Relaxed surfaces of Al3Co10B8 (Immm)

Miller indices refer to the conventional cell with roughly a = 3.0 Å, b = 43.2 Å, c = 2.8 Å. A slab's termination, or an adsorbate's site, needn't be the most stable one. Unless it was free, the lattice is the bulk crystal's, which may come from another functional.

A (010) slab (6 Al, 16 B and 20 Co atoms), relaxed in r2SCAN with the first 22 atoms held:
42
Lattice="2.9838 0 0 0 5.6432 0 0 0 34.0834" pbc="T T F"
Al 0 0 12.523
Al 0 2.821 12.523
Co 1.492 1.409 14.156
Co 1.492 4.231 14.156
B 0 -0.001 14.757
B 0 2.821 14.757
B 1.492 2.821 15.753
B 1.492 5.642 15.753
Co 0 1.411 16.223
Co 0 4.233 16.223
Co 1.492 0.001 17.822
Co 1.492 2.823 17.822
B 0 1.411 18.294
B 0 4.233 18.294
B 1.492 1.412 19.345
B 1.492 4.233 19.345
Co 0 2.82 19.817
Co 0 5.642 19.817
Co 1.492 1.413 21.413
Co 1.492 4.234 21.413
B 0 0 21.885
B 0 2.821 21.885
Al 0 2.821 7.023
Al 0 5.642 7.023
Co 1.492 1.41 8.289
Co 1.492 4.232 8.289
Al 0 0 9.766
Al 0 2.821 9.766
Co 1.492 1.411 11.182
Co 1.492 4.232 11.182
B 1.492 0.001 22.937
B 1.492 2.822 22.937
Co 0 1.411 23.404
Co 0 4.232 23.404
Co 1.492 0 25.001
Co 1.492 2.822 25.001
B 0 1.412 25.505
B 0 4.233 25.505
B 1.492 1.412 26.58
B 1.492 4.233 26.58
Co 0 0.001 27.003
Co 0 2.822 27.003

A (0 17 1) slab (18 Al, 48 B and 60 Co atoms, net moment 0.1 μB), relaxed in r2SCAN:
126
Lattice="2.9838 0 0 -1.4919 32.3414 0 0 0 24.7926" pbc="T T F"
B 0 3.86 7.193
B 0 9.502 7.165
B 1.492 10.211 7.266
Co 0 5.939 7.391
B 1.492 30.578 7.408
B 1.492 4.601 7.509
Co 0 11.54 7.496
Al 1.492 13.661 7.473
Co 0 0.303 7.56
Co 1.492 8.192 7.62
Co 0 15.633 7.625
Co 1.492 2.567 7.708
Al 1.492 17.625 7.709
B 1.492 24.979 7.651
B 0 31.307 7.693
Al 1.492 21.546 7.781
Co 1.492 27.038 7.804
Co 0 19.624 7.854
B 0 25.715 7.936
Co 0 29.281 7.96
Co 0 23.651 8.209
B 0 7.441 8.862
B 0 1.845 8.983
B 1.492 28.589 9.236
Co 0 3.9 9.262
Co 0 9.514 9.336
Co 1.492 6.113 9.398
Al 1.492 11.612 9.419
Co 0 13.565 9.476
B 1.492 23.034 9.529
Co 1.492 30.639 9.476
Co 1.492 0.503 9.57
B 1.492 8.128 9.637
Al 1.492 15.557 9.561
Co 0 17.551 9.73
Co 1.492 25.06 9.713
B 1.492 2.587 9.778
Al 1.492 19.499 9.754
Co 0 27.267 9.814
Co 0 21.64 10.046
B 0 29.347 10.024
B 0 23.764 10.282
B 0 5.336 10.717
B 1.492 32.112 10.917
Co 0 7.458 11.019
Co 0 1.863 11.07
B 1.492 26.527 11.167
Co 1.492 3.992 11.335
Al 1.492 9.582 11.335
Co 1.492 28.609 11.325
B 1.492 6.006 11.448
Co 0 11.514 11.372
Al 1.492 13.492 11.438
B 1.492 21.013 11.432
Co 0 15.481 11.548
Co 0 30.77 11.534
Al 1.492 17.433 11.636
Co 1.492 23.057 11.568
B 1.492 0.494 11.679
Co 0 25.185 11.792
Co 0 19.55 11.934
B 0 27.255 11.924
B 0 21.678 12.171
B 0 3.248 12.621
Co 0 5.377 12.859
B 1.492 30.012 12.869
Co 1.492 32.082 13
B 1.492 24.432 13.114
Co 1.492 1.869 13.225
Al 1.492 7.493 13.157
Co 0 9.445 13.245
B 1.492 18.92 13.345
Co 1.492 26.498 13.258
B 1.492 3.913 13.36
Al 1.492 11.434 13.355
Co 0 13.412 13.421
Al 1.492 15.344 13.457
Co 1.492 20.934 13.457
Co 0 28.659 13.468
B 0 30.74 13.626
Co 0 23.063 13.723
Co 0 17.468 13.774
B 0 25.155 13.875
B 0 19.591 14.075
B 0 1.162 14.511
Co 0 3.286 14.746
B 1.492 27.921 14.769
Al 1.492 5.427 15.039
B 1.492 22.339 15.015
Co 1.492 30 14.979
Co 0 7.376 15.062
Co 0 32.207 15.079
Al 1.492 9.369 15.232
B 1.492 16.799 15.156
Co 1.492 24.423 15.222
B 1.492 1.892 15.264
Co 0 11.361 15.317
Co 0 26.628 15.317
Al 1.492 13.314 15.374
Co 1.492 18.813 15.395
Co 0 15.412 15.457
Co 0 21.026 15.531
B 0 28.678 15.556
B 0 23.081 15.809
B 0 17.485 15.93
Co 0 1.275 16.584
Co 1.492 27.986 16.832
Co 0 5.302 16.938
B 1.492 31.552 16.857
Al 1.492 3.38 17.011
Co 0 30.23 16.988
Al 1.492 7.301 17.083
Co 1.492 22.359 17.085
B 1.492 25.96 17.1
B 0 32.289 17.142
Co 0 9.293 17.167
Co 1.492 16.734 17.173
Co 0 24.623 17.233
Al 1.492 11.265 17.32
Co 0 13.387 17.297
B 1.492 20.325 17.284
Co 0 18.987 17.401
B 0 26.689 17.384
B 1.492 14.715 17.527
B 0 15.424 17.627
B 0 21.066 17.6
